Relaxed structures from a DFT study of an adlayer of CuCp on Al-terminated θ-CuAl2(001)

They can include metastable forms and reference structures, such as a clean host or a free molecule. Learned potentials proposed many of the starting structures, and made any amorphous part.

A slab (Al64C25Cu29H25), relaxed in rev-vdW-DF2 with the first 48 atoms held:
143
Lattice="12.0884 0 0 0 12.0884 0 0 0 27.5" pbc="T T F"
Al 3.979 0.957 6
Al 10.023 0.957 6
Al 0.957 2.065 6
Al 7.001 2.065 6
Al 5.088 3.979 6
Al 11.132 3.979 6
Al 2.065 5.088 6
Al 8.11 5.088 6
Al 3.979 7.001 6
Al 10.023 7.001 6
Al 0.957 8.11 6
Al 7.001 8.11 6
Al 5.088 10.023 6
Al 11.132 10.023 6
Al 2.065 11.132 6
Al 8.11 11.132 6
Cu 0 0 7.218
Cu 6.044 0 7.218
Cu 3.022 3.022 7.218
Cu 9.066 3.022 7.218
Cu 0 6.044 7.218
Cu 6.044 6.044 7.218
Cu 3.022 9.066 7.218
Cu 9.066 9.066 7.218
Al 2.065 0.957 8.435
Al 8.11 0.957 8.435
Al 5.088 2.065 8.435
Al 11.132 2.065 8.435
Al 0.957 3.979 8.435
Al 7.001 3.979 8.435
Al 3.979 5.088 8.435
Al 10.023 5.088 8.435
Al 2.065 7.001 8.435
Al 8.11 7.001 8.435
Al 5.088 8.11 8.435
Al 11.132 8.11 8.435
Al 0.957 10.023 8.435
Al 7.001 10.023 8.435
Al 3.979 11.132 8.435
Al 10.023 11.132 8.435
Cu 0 0 9.653
Cu 6.044 0 9.653
Cu 3.022 3.022 9.653
Cu 9.066 3.022 9.653
Cu 0 6.044 9.653
Cu 6.044 6.044 9.653
Cu 3.022 9.066 9.653
Cu 9.066 9.066 9.653
Al 3.919 0.896 10.83
Al 9.988 0.928 10.758
Al 6.987 2.041 10.846
Al 0.911 2.092 10.838
Al 5.094 3.959 10.803
Al 2.091 5.099 10.774
Al 8.139 5.091 10.816
Al 3.987 6.979 10.819
Al 6.995 8.125 10.813
Al 0.921 8.155 10.802
Al 5.086 10.005 10.771
Al 8.068 11.142 10.819
Al 11.104 4.016 10.874
Al 10.034 7.016 10.862
Al 11.141 10.041 10.867
Al 2.017 11.069 10.887
Cu 12.063 0.017 12.142
Cu 9.033 2.978 12.056
Cu 6.076 6.085 12.073
Cu 12.052 6.145 12.135
Cu 3.021 8.983 12.072
Cu 9.084 9.065 12.082
Cu 5.987 12.078 12.124
Cu 2.966 2.972 12.17
Al 2.127 6.88 13.013
Al 9.832 11.371 13.014
Al 2.108 0.815 13.135
Al 5.11 2.136 13.053
Al 0.935 4.064 13.075
Al 6.77 9.887 13.076
Al 11.073 2.043 13.171
Al 7.044 3.937 13.19
Al 4.036 5.015 13.169
Al 8.254 6.931 13.168
Al 4.076 10.907 13.219
Al 1.103 10.078 13.329
Al 10.167 5.02 13.351
Al 4.853 7.952 13.416
Al 11.185 8.226 13.375
Al 7.844 1.019 13.471
Cu 6.237 5.904 14.425
Cu 8.876 9.459 14.398
Cu 9.104 3.082 14.5
Cu 11.536 3.678 15.024
Cu 2.563 11.371 15.08
H 2.251 4.668 15.53
C 7.482 0.808 15.649
C 4.543 7.928 15.621
H 4.301 8.992 15.563
H 7.593 11.808 15.614
H 12.082 8.047 15.663
C 11.003 8.219 15.713
H 5.259 1.037 15.796
H 6.77 8.086 15.827
H 10.98 10.482 15.754
H 1.63 2.093 15.928
C 5.882 7.466 15.909
C 10.442 9.546 15.903
C 6.248 1.46 15.976
C 1.364 4.3 16.041
C 8.55 1.698 16.095
H 2.559 7.014 16.14
C 3.646 6.943 16.158
H 9.575 1.376 16.281
C 1.059 2.931 16.303
H 10.188 6.218 16.331
C 10.079 7.297 16.319
C 6.523 2.707 16.524
C 5.785 6.185 16.51
C 9.186 9.4 16.549
C 7.935 2.871 16.603
C 0.366 5.098 16.666
C 4.385 5.887 16.669
H 0.334 6.182 16.686
H 0.611 0.431 16.789
H 5.781 3.451 16.799
C 8.996 8.001 16.818
C 1.516 11.932 16.883
C 2.858 0.328 17.009
H 3.176 1.367 17.037
H 6.61 5.64 16.97
H 0.698 9.848 16.997
H 8.588 10.216 16.956
C 1.557 10.511 16.993
C 11.959 2.886 17.08
H 8.458 3.708 17.065
H 3.981 4.979 17.114
C 2.902 10.126 17.199
C 3.709 11.291 17.183
C 11.531 4.229 17.3
H 8.142 7.571 17.334
H 4.788 11.326 17.323
H 3.243 9.114 17.382
H 11.474 1.999 17.48
H 10.669 4.533 17.89

A slab (Al64C25Cu29H25), relaxed in rev-vdW-DF2 with the first 48 atoms held:
143
Lattice="12.0884 0 0 0 12.0884 0 0 0 27.5" pbc="T T F"
Al 3.979 0.957 6
Al 10.023 0.957 6
Al 0.957 2.065 6
Al 7.001 2.065 6
Al 5.088 3.979 6
Al 11.132 3.979 6
Al 2.065 5.088 6
Al 8.11 5.088 6
Al 3.979 7.001 6
Al 10.023 7.001 6
Al 0.957 8.11 6
Al 7.001 8.11 6
Al 5.088 10.023 6
Al 11.132 10.023 6
Al 2.065 11.132 6
Al 8.11 11.132 6
Cu 0 0 7.218
Cu 6.044 0 7.218
Cu 3.022 3.022 7.218
Cu 9.066 3.022 7.218
Cu 0 6.044 7.218
Cu 6.044 6.044 7.218
Cu 3.022 9.066 7.218
Cu 9.066 9.066 7.218
Al 2.065 0.957 8.435
Al 8.11 0.957 8.435
Al 5.088 2.065 8.435
Al 11.132 2.065 8.435
Al 0.957 3.979 8.435
Al 7.001 3.979 8.435
Al 3.979 5.088 8.435
Al 10.023 5.088 8.435
Al 2.065 7.001 8.435
Al 8.11 7.001 8.435
Al 5.088 8.11 8.435
Al 11.132 8.11 8.435
Al 0.957 10.023 8.435
Al 7.001 10.023 8.435
Al 3.979 11.132 8.435
Al 10.023 11.132 8.435
Cu 0 0 9.653
Cu 6.044 0 9.653
Cu 3.022 3.022 9.653
Cu 9.066 3.022 9.653
Cu 0 6.044 9.653
Cu 6.044 6.044 9.653
Cu 3.022 9.066 9.653
Cu 9.066 9.066 9.653
Al 3.931 0.906 10.835
Al 10.005 0.947 10.784
Al 6.98 2.049 10.836
Al 0.904 2.084 10.836
Al 5.079 3.973 10.812
Al 2.081 5.089 10.811
Al 8.11 5.081 10.813
Al 3.98 6.99 10.836
Al 0.937 8.146 10.767
Al 6.996 8.124 10.817
Al 5.094 10.002 10.765
Al 11.14 10.052 10.834
Al 8.087 11.149 10.832
Al 11.104 3.991 10.86
Al 10.005 6.984 10.856
Al 2.037 11.094 10.879
Cu 9.021 2.989 12.049
Cu 6.04 6.109 12.078
Cu 12.054 6.08 12.118
Cu 3.034 9.005 12.071
Cu 9.08 9.073 12.092
Cu 6.011 12.068 12.115
Cu 12.054 0.001 12.158
Cu 2.971 2.98 12.176
Al 2.081 6.927 13.047
Al 2.097 0.857 13.117
Al 5.131 2.138 13.056
Al 0.849 3.936 13.076
Al 11.342 8.311 13.071
Al 6.835 9.865 13.09
Al 9.833 11.307 13.072
Al 7.003 3.999 13.16
Al 3.961 5.046 13.192
Al 8.19 6.933 13.205
Al 4.1 10.934 13.201
Al 10.945 1.909 13.307
Al 10.093 5.032 13.28
Al 7.898 1.025 13.384
Al 4.857 8.023 13.446
Al 1.195 10.13 13.355
Cu 6.059 5.92 14.444
Cu 8.996 3.095 14.485
Cu 9.006 9.149 14.487
Cu 11.429 3.621 15.046
Cu 2.604 11.483 15.047
H 4.989 1.026 15.403
C 7.218 0.973 15.539
H 7.384 11.981 15.549
H 4.462 9.18 15.603
C 5.913 1.548 15.653
H 0.64 6.114 15.749
C 4.519 8.09 15.663
H 11.512 10.442 15.729
C 5.756 7.399 15.984
H 11.194 7.771 15.984
H 6.735 7.865 15.966
C 10.607 9.935 16.044
C 8.146 1.938 16.116
H 2.398 7.552 16.149
C 10.425 8.526 16.126
C 6.017 2.81 16.242
C 3.453 7.281 16.181
H 1.998 3.858 16.283
C 0.235 5.239 16.252
H 0.285 0.279 16.427
H 5.192 3.5 16.399
C 9.39 10.563 16.394
H 9.231 11.633 16.449
H 9.142 1.692 16.486
C 7.38 3.066 16.518
C 0.954 4.036 16.53
C 9.072 8.287 16.518
C 5.414 6.165 16.588
H 2.5 1.819 16.712
C 10.997 5.075 16.741
H 10.2 5.81 16.693
C 3.986 6.115 16.713
H 8.632 7.316 16.733
C 8.43 9.553 16.678
C 1.286 12.014 16.665
C 2.451 0.74 16.82
H 1.018 9.792 16.933
C 1.673 10.657 16.912
H 7.786 3.955 17.001
H 7.408 9.719 17.012
H 6.116 5.485 17.066
C 0.072 3.143 17.206
H 3.422 5.3 17.162
C 3.057 10.649 17.23
C 3.535 11.98 17.175
C 10.904 3.784 17.334
H 4.549 0.212 17.396
H 3.631 9.774 17.516
H 0.326 2.164 17.597
H 10.03 3.374 17.835

A slab (Al64C25Cu29H25), relaxed in rev-vdW-DF2 with the first 48 atoms held:
143
Lattice="12.0884 0 0 0 12.0884 0 0 0 27.5" pbc="T T F"
Al 3.979 0.957 6
Al 10.023 0.957 6
Al 0.957 2.065 6
Al 7.001 2.065 6
Al 5.088 3.979 6
Al 11.132 3.979 6
Al 2.065 5.088 6
Al 8.11 5.088 6
Al 3.979 7.001 6
Al 10.023 7.001 6
Al 0.957 8.11 6
Al 7.001 8.11 6
Al 5.088 10.023 6
Al 11.132 10.023 6
Al 2.065 11.132 6
Al 8.11 11.132 6
Cu 0 0 7.218
Cu 6.044 0 7.218
Cu 3.022 3.022 7.218
Cu 9.066 3.022 7.218
Cu 0 6.044 7.218
Cu 6.044 6.044 7.218
Cu 3.022 9.066 7.218
Cu 9.066 9.066 7.218
Al 2.065 0.957 8.435
Al 8.11 0.957 8.435
Al 5.088 2.065 8.435
Al 11.132 2.065 8.435
Al 0.957 3.979 8.435
Al 7.001 3.979 8.435
Al 3.979 5.088 8.435
Al 10.023 5.088 8.435
Al 2.065 7.001 8.435
Al 8.11 7.001 8.435
Al 5.088 8.11 8.435
Al 11.132 8.11 8.435
Al 0.957 10.023 8.435
Al 7.001 10.023 8.435
Al 3.979 11.132 8.435
Al 10.023 11.132 8.435
Cu 0 0 9.653
Cu 6.044 0 9.653
Cu 3.022 3.022 9.653
Cu 9.066 3.022 9.653
Cu 0 6.044 9.653
Cu 6.044 6.044 9.653
Cu 3.022 9.066 9.653
Cu 9.066 9.066 9.653
Al 3.933 0.904 10.834
Al 10.006 0.946 10.784
Al 6.983 2.047 10.838
Al 0.906 2.083 10.838
Al 5.082 3.971 10.81
Al 2.083 5.089 10.808
Al 8.112 5.08 10.813
Al 3.981 6.989 10.834
Al 0.938 8.146 10.767
Al 6.995 8.124 10.817
Al 5.093 10.002 10.766
Al 11.14 10.052 10.834
Al 8.088 11.149 10.833
Al 11.107 3.99 10.858
Al 10.007 6.985 10.855
Al 2.038 11.092 10.88
Cu 9.025 2.987 12.05
Cu 6.043 6.106 12.077
Cu 12.057 6.081 12.118
Cu 3.035 9.004 12.07
Cu 9.079 9.074 12.092
Cu 6.014 12.067 12.117
Cu 2.973 2.979 12.174
Cu 12.058 12.087 12.159
Al 2.087 6.921 13.043
Al 2.105 0.852 13.116
Al 5.133 2.138 13.051
Al 0.857 3.939 13.074
Al 11.344 8.314 13.071
Al 6.833 9.861 13.094
Al 9.836 11.306 13.074
Al 7.009 3.995 13.163
Al 3.969 5.04 13.194
Al 8.199 6.928 13.199
Al 4.11 10.925 13.208
Al 10.955 1.91 13.303
Al 10.1 5.029 13.277
Al 7.901 1.023 13.39
Al 4.851 8.011 13.446
Al 1.2 10.129 13.36
Cu 6.078 5.923 14.442
Cu 9.009 3.095 14.484
Cu 9.015 9.144 14.487
Cu 11.444 3.615 15.043
Cu 2.614 11.481 15.05
H 5.018 1.051 15.427
C 7.247 0.969 15.549
H 4.357 9.149 15.586
H 7.402 11.976 15.558
C 5.95 1.559 15.678
H 0.606 6.129 15.722
C 4.478 8.066 15.667
H 11.524 10.427 15.744
H 6.708 7.953 15.908
C 5.754 7.44 15.959
H 11.187 7.756 15.977
C 8.191 1.925 16.117
C 10.423 8.514 16.122
C 10.616 9.923 16.055
C 0.227 5.25 16.236
C 3.466 7.205 16.205
H 2.398 7.421 16.197
C 6.073 2.82 16.263
H 2.022 3.911 16.267
H 0.31 0.291 16.439
H 5.258 3.52 16.427
C 9.403 10.555 16.412
H 9.188 1.669 16.475
C 7.442 3.062 16.525
C 0.975 4.065 16.517
C 9.068 8.281 16.513
H 9.252 11.626 16.478
C 5.49 6.188 16.569
H 2.538 1.816 16.708
C 10.994 5.059 16.733
H 10.18 5.774 16.683
C 4.068 6.069 16.727
H 8.62 7.312 16.72
C 8.437 9.551 16.687
C 1.309 12.019 16.674
C 2.481 0.738 16.82
H 1.026 9.8 16.95
C 1.687 10.661 16.924
H 7.861 3.945 17.007
H 6.237 5.551 17.04
H 7.417 9.72 17.024
C 0.117 3.157 17.203
H 3.556 5.229 17.191
C 3.071 10.643 17.238
C 3.56 11.97 17.174
C 10.935 3.769 17.335
H 4.578 0.194 17.39
H 3.64 9.764 17.524
H 0.396 2.187 17.599
H 10.074 3.342 17.843

A slab (Al64C25Cu29H25), relaxed in rev-vdW-DF2 with the first 48 atoms held:
143
Lattice="12.0884 0 0 0 12.0884 0 0 0 27.5" pbc="T T F"
Al 3.979 0.957 6
Al 10.023 0.957 6
Al 0.957 2.065 6
Al 7.001 2.065 6
Al 5.088 3.979 6
Al 11.132 3.979 6
Al 2.065 5.088 6
Al 8.11 5.088 6
Al 3.979 7.001 6
Al 10.023 7.001 6
Al 0.957 8.11 6
Al 7.001 8.11 6
Al 5.088 10.023 6
Al 11.132 10.023 6
Al 2.065 11.132 6
Al 8.11 11.132 6
Cu 0 0 7.218
Cu 6.044 0 7.218
Cu 3.022 3.022 7.218
Cu 9.066 3.022 7.218
Cu 0 6.044 7.218
Cu 6.044 6.044 7.218
Cu 3.022 9.066 7.218
Cu 9.066 9.066 7.218
Al 2.065 0.957 8.435
Al 8.11 0.957 8.435
Al 5.088 2.065 8.435
Al 11.132 2.065 8.435
Al 0.957 3.979 8.435
Al 7.001 3.979 8.435
Al 3.979 5.088 8.435
Al 10.023 5.088 8.435
Al 2.065 7.001 8.435
Al 8.11 7.001 8.435
Al 5.088 8.11 8.435
Al 11.132 8.11 8.435
Al 0.957 10.023 8.435
Al 7.001 10.023 8.435
Al 3.979 11.132 8.435
Al 10.023 11.132 8.435
Cu 0 0 9.653
Cu 6.044 0 9.653
Cu 3.022 3.022 9.653
Cu 9.066 3.022 9.653
Cu 0 6.044 9.653
Cu 6.044 6.044 9.653
Cu 3.022 9.066 9.653
Cu 9.066 9.066 9.653
Al 3.931 0.904 10.836
Al 10.005 0.944 10.784
Al 6.98 2.046 10.837
Al 0.906 2.082 10.837
Al 5.079 3.97 10.812
Al 2.081 5.087 10.812
Al 8.11 5.08 10.813
Al 3.98 6.987 10.836
Al 0.938 8.144 10.768
Al 6.997 8.121 10.817
Al 5.096 9.998 10.764
Al 11.141 10.049 10.833
Al 8.087 11.147 10.833
Al 11.105 3.989 10.859
Al 10.006 6.982 10.855
Al 2.037 11.092 10.88
Cu 9.023 2.985 12.047
Cu 6.041 6.103 12.078
Cu 12.054 6.077 12.119
Cu 3.037 9.001 12.071
Cu 9.081 9.069 12.091
Cu 6.012 12.064 12.114
Cu 2.972 2.976 12.177
Cu 12.055 12.085 12.158
Al 2.082 6.924 13.046
Al 2.096 0.852 13.121
Al 5.132 2.131 13.061
Al 0.85 3.933 13.076
Al 11.341 8.306 13.072
Al 6.842 9.864 13.089
Al 9.838 11.299 13.073
Al 7.004 3.991 13.157
Al 3.96 5.041 13.192
Al 8.19 6.926 13.203
Al 4.098 10.933 13.196
Al 10.946 1.903 13.305
Al 10.095 5.025 13.281
Al 7.904 1.016 13.378
Al 4.867 8.021 13.441
Al 1.194 10.122 13.354
Cu 6.061 5.909 14.443
Cu 8.995 3.086 14.482
Cu 9.021 9.124 14.485
Cu 11.431 3.609 15.045
Cu 2.606 11.471 15.049
H 4.989 0.998 15.399
C 7.219 0.957 15.536
H 7.391 11.967 15.54
C 5.911 1.526 15.647
H 4.528 9.173 15.601
C 4.555 8.082 15.652
H 11.509 10.45 15.73
H 0.68 6.084 15.761
C 5.771 7.361 15.996
H 6.759 7.807 15.994
H 11.22 7.774 15.976
C 10.61 9.932 16.045
C 8.141 1.927 16.112
H 2.415 7.597 16.111
C 10.443 8.521 16.121
C 6.008 2.789 16.237
C 3.463 7.3 16.16
H 2.007 3.81 16.295
C 0.262 5.211 16.257
H 0.296 0.257 16.447
H 5.178 3.474 16.392
C 9.387 10.545 16.402
H 9.138 1.686 16.482
C 7.37 3.052 16.514
C 0.964 3.999 16.537
C 9.094 8.266 16.517
H 9.217 11.614 16.461
C 5.389 6.141 16.602
H 2.517 1.787 16.744
C 11.018 5.061 16.735
H 10.229 5.804 16.683
C 3.959 6.126 16.706
H 8.666 7.29 16.731
C 8.44 9.525 16.685
C 1.296 11.986 16.678
C 2.465 0.707 16.838
H 1.02 9.763 16.921
C 1.679 10.626 16.908
H 7.771 3.944 16.995
H 7.416 9.677 17.022
H 3.369 5.326 17.148
H 6.07 5.444 17.087
C 0.068 3.114 17.203
C 3.064 10.609 17.222
C 3.547 11.939 17.179
C 10.906 3.768 17.324
H 4.563 0.164 17.398
H 3.635 9.728 17.496
H 0.31 2.132 17.594
H 10.024 3.368 17.818

A slab (Al64C30Cu30H30), relaxed in rev-vdW-DF2 with the first 48 atoms held:
154
Lattice="12.0884 0 0 0 12.0884 0 0 0 27.5" pbc="T T F"
Al 3.979 0.957 6
Al 10.023 0.957 6
Al 0.957 2.065 6
Al 7.001 2.065 6
Al 5.088 3.979 6
Al 11.132 3.979 6
Al 2.065 5.088 6
Al 8.11 5.088 6
Al 3.979 7.001 6
Al 10.023 7.001 6
Al 0.957 8.11 6
Al 7.001 8.11 6
Al 5.088 10.023 6
Al 11.132 10.023 6
Al 2.065 11.132 6
Al 8.11 11.132 6
Cu 0 0 7.218
Cu 6.044 0 7.218
Cu 3.022 3.022 7.218
Cu 9.066 3.022 7.218
Cu 0 6.044 7.218
Cu 6.044 6.044 7.218
Cu 3.022 9.066 7.218
Cu 9.066 9.066 7.218
Al 2.065 0.957 8.435
Al 8.11 0.957 8.435
Al 5.088 2.065 8.435
Al 11.132 2.065 8.435
Al 0.957 3.979 8.435
Al 7.001 3.979 8.435
Al 3.979 5.088 8.435
Al 10.023 5.088 8.435
Al 2.065 7.001 8.435
Al 8.11 7.001 8.435
Al 5.088 8.11 8.435
Al 11.132 8.11 8.435
Al 0.957 10.023 8.435
Al 7.001 10.023 8.435
Al 3.979 11.132 8.435
Al 10.023 11.132 8.435
Cu 0 0 9.653
Cu 6.044 0 9.653
Cu 3.022 3.022 9.653
Cu 9.066 3.022 9.653
Cu 0 6.044 9.653
Cu 6.044 6.044 9.653
Cu 3.022 9.066 9.653
Cu 9.066 9.066 9.653
Al 0.948 2.079 10.778
Al 6.988 2.083 10.773
Al 11.117 3.949 10.84
Al 5.069 3.951 10.843
Al 2.089 5.124 10.816
Al 8.131 5.123 10.815
Al 3.96 7.013 10.788
Al 10.003 7.011 10.785
Al 0.978 8.071 10.842
Al 7.021 8.07 10.842
Al 5.101 9.986 10.824
Al 11.146 9.986 10.825
Al 2.113 11.189 10.85
Al 4.01 1.004 10.892
Al 10.056 1.003 10.892
Al 8.156 11.191 10.851
Cu 6.004 5.983 12.018
Cu 12.052 5.985 12.016
Cu 3.046 3.119 12.141
Cu 9.091 3.118 12.14
Cu 3.014 9.142 12.147
Cu 9.055 9.144 12.144
Cu 0.038 12.047 12.126
Cu 6.077 12.044 12.123
Al 0.819 9.874 13.009
Al 6.859 9.871 13.008
Al 0.848 3.87 13.077
Al 6.891 3.865 13.075
Al 1.902 1.2 13.24
Al 7.946 1.194 13.222
Al 4.813 7.888 13.248
Al 10.861 7.897 13.238
Al 3.926 11.278 13.169
Al 9.97 11.277 13.166
Al 3.902 5.184 13.29
Al 9.946 5.191 13.265
Al 1.966 7.067 13.278
Al 8.012 7.071 13.276
Al 5.003 1.889 13.356
Al 11.048 1.895 13.353
Cu 6.06 5.93 14.441
Cu 12.081 5.934 14.441
Cu 0.413 8.335 14.935
Cu 6.467 8.331 14.938
Cu 3.464 0.78 15.092
Cu 9.496 0.776 15.077
H 4.099 3.828 15.066
H 10.159 3.873 15.059
H 1.484 11.053 15.218
H 7.449 11.089 15.204
C 4.422 4.776 15.53
C 10.506 4.802 15.542
C 7.156 10.19 15.743
C 1.15 10.168 15.755
H 9.101 9.059 15.927
H 0.482 3.991 16.011
H 6.503 4.019 16.024
H 3.051 8.969 15.971
H 8.363 3.19 16.181
C 11.813 4.747 16.22
C 5.734 4.77 16.205
H 2.484 5.702 16.185
H 8.59 5.763 16.212
C 1.998 9.104 16.216
C 8.049 9.158 16.191
H 4.992 10.564 16.194
H 11.082 10.62 16.169
H 2.29 3.153 16.27
C 5.879 9.959 16.349
C 11.944 9.982 16.338
C 3.533 5.498 16.4
C 9.632 5.529 16.426
C 8.748 2.235 16.522
H 6.912 0.958 16.627
C 2.705 2.201 16.581
H 0.906 0.87 16.681
C 1.978 0.998 16.817
C 7.984 1.06 16.777
C 4.076 1.953 16.893
C 10.108 1.956 16.858
H 4.878 2.682 16.892
H 10.931 2.661 16.852
C 7.315 8.299 17.047
C 1.217 8.268 17.054
C 5.977 8.792 17.14
C 11.984 8.808 17.124
C 2.895 0.02 17.295
C 8.866 0.069 17.294
C 4.182 0.605 17.336
C 10.168 0.617 17.336
C 5.578 5.456 17.423
C 11.673 5.406 17.453
C 4.243 5.912 17.523
H 1.562 7.367 17.547
H 7.703 7.413 17.538
C 10.349 5.895 17.561
H 2.65 11.094 17.593
H 8.589 11.157 17.612
H 5.088 0.129 17.699
H 11.056 0.124 17.724
H 5.17 8.338 17.707
H 11.151 8.379 17.672
H 0.362 5.494 18.211
H 6.356 5.585 18.174
H 3.837 6.497 18.349
H 9.957 6.468 18.402

A slab (Al64C30Cu30H30), relaxed in rev-vdW-DF2 with the first 48 atoms held:
154
Lattice="12.0884 0 0 0 12.0884 0 0 0 27.5" pbc="T T F"
Al 3.979 0.957 6
Al 10.023 0.957 6
Al 0.957 2.065 6
Al 7.001 2.065 6
Al 5.088 3.979 6
Al 11.132 3.979 6
Al 2.065 5.088 6
Al 8.11 5.088 6
Al 3.979 7.001 6
Al 10.023 7.001 6
Al 0.957 8.11 6
Al 7.001 8.11 6
Al 5.088 10.023 6
Al 11.132 10.023 6
Al 2.065 11.132 6
Al 8.11 11.132 6
Cu 0 0 7.218
Cu 6.044 0 7.218
Cu 3.022 3.022 7.218
Cu 9.066 3.022 7.218
Cu 0 6.044 7.218
Cu 6.044 6.044 7.218
Cu 3.022 9.066 7.218
Cu 9.066 9.066 7.218
Al 2.065 0.957 8.435
Al 8.11 0.957 8.435
Al 5.088 2.065 8.435
Al 11.132 2.065 8.435
Al 0.957 3.979 8.435
Al 7.001 3.979 8.435
Al 3.979 5.088 8.435
Al 10.023 5.088 8.435
Al 2.065 7.001 8.435
Al 8.11 7.001 8.435
Al 5.088 8.11 8.435
Al 11.132 8.11 8.435
Al 0.957 10.023 8.435
Al 7.001 10.023 8.435
Al 3.979 11.132 8.435
Al 10.023 11.132 8.435
Cu 0 0 9.653
Cu 6.044 0 9.653
Cu 3.022 3.022 9.653
Cu 9.066 3.022 9.653
Cu 0 6.044 9.653
Cu 6.044 6.044 9.653
Cu 3.022 9.066 9.653
Cu 9.066 9.066 9.653
Al 0.945 2.082 10.775
Al 6.99 2.08 10.776
Al 5.071 3.949 10.841
Al 11.115 3.95 10.842
Al 2.088 5.123 10.815
Al 8.132 5.123 10.816
Al 3.959 7.011 10.787
Al 10.004 7.012 10.788
Al 0.978 8.069 10.842
Al 7.022 8.069 10.842
Al 5.101 9.985 10.824
Al 11.146 9.985 10.823
Al 4.011 1.003 10.891
Al 10.055 1.003 10.891
Al 2.113 11.189 10.85
Al 8.156 11.189 10.852
Cu 6.005 5.982 12.018
Cu 12.049 5.982 12.018
Cu 3.047 3.117 12.14
Cu 9.091 3.117 12.141
Cu 3.013 9.142 12.146
Cu 9.058 9.141 12.146
Cu 0.035 12.044 12.124
Cu 6.079 12.043 12.126
Al 0.816 9.869 13.007
Al 6.86 9.867 13.008
Al 0.85 3.868 13.078
Al 6.893 3.866 13.076
Al 1.898 1.198 13.23
Al 7.944 1.196 13.232
Al 4.81 7.887 13.246
Al 10.857 7.888 13.247
Al 3.924 11.278 13.167
Al 9.972 11.278 13.166
Al 3.902 5.183 13.281
Al 9.947 5.183 13.284
Al 1.968 7.066 13.276
Al 8.011 7.064 13.275
Al 5.003 1.891 13.355
Al 11.048 1.891 13.355
Cu 0.008 5.927 14.444
Cu 6.049 5.925 14.443
Cu 0.419 8.328 14.936
Cu 6.458 8.326 14.936
Cu 3.451 0.781 15.083
Cu 9.502 0.781 15.084
H 10.14 3.844 15.071
H 4.095 3.851 15.069
H 7.587 11.025 15.19
H 1.478 11.061 15.187
C 4.436 4.789 15.539
C 10.472 4.786 15.537
C 1.152 10.176 15.729
C 7.229 10.153 15.733
H 3.063 8.994 15.944
H 0.458 4.007 16.03
H 6.505 3.994 16.021
H 9.104 8.92 15.979
H 5.082 10.66 16.132
H 2.298 3.174 16.209
H 8.335 3.163 16.223
C 5.746 4.752 16.215
C 11.783 4.765 16.214
H 2.515 5.747 16.201
H 8.545 5.735 16.191
C 2.011 9.124 16.196
C 8.053 9.08 16.215
H 11.084 10.62 16.157
C 5.93 10.006 16.315
C 11.953 9.989 16.326
C 3.56 5.522 16.415
C 9.591 5.519 16.407
C 2.691 2.219 16.541
H 0.864 0.927 16.639
H 6.92 0.9 16.643
C 8.735 2.21 16.55
C 1.936 1.036 16.79
C 7.991 1.019 16.793
C 4.053 1.949 16.877
C 10.099 1.95 16.884
H 4.87 2.661 16.875
H 10.91 2.669 16.884
C 1.244 8.294 17.052
C 7.251 8.276 17.064
C 5.941 8.845 17.12
C 12.007 8.827 17.128
C 8.889 0.038 17.299
C 2.825 0.05 17.302
C 4.123 0.608 17.348
C 10.182 0.607 17.347
C 5.602 5.426 17.44
C 11.634 5.45 17.433
C 4.276 5.91 17.543
C 10.304 5.923 17.531
H 1.6 7.402 17.555
H 7.576 7.376 17.576
H 2.555 11.135 17.614
H 8.628 11.119 17.606
H 5.014 0.119 17.734
H 11.078 0.125 17.729
H 5.097 8.442 17.672
H 11.183 8.4 17.691
H 6.38 5.526 18.196
H 0.323 5.566 18.187
H 3.882 6.493 18.376
H 9.905 6.512 18.358
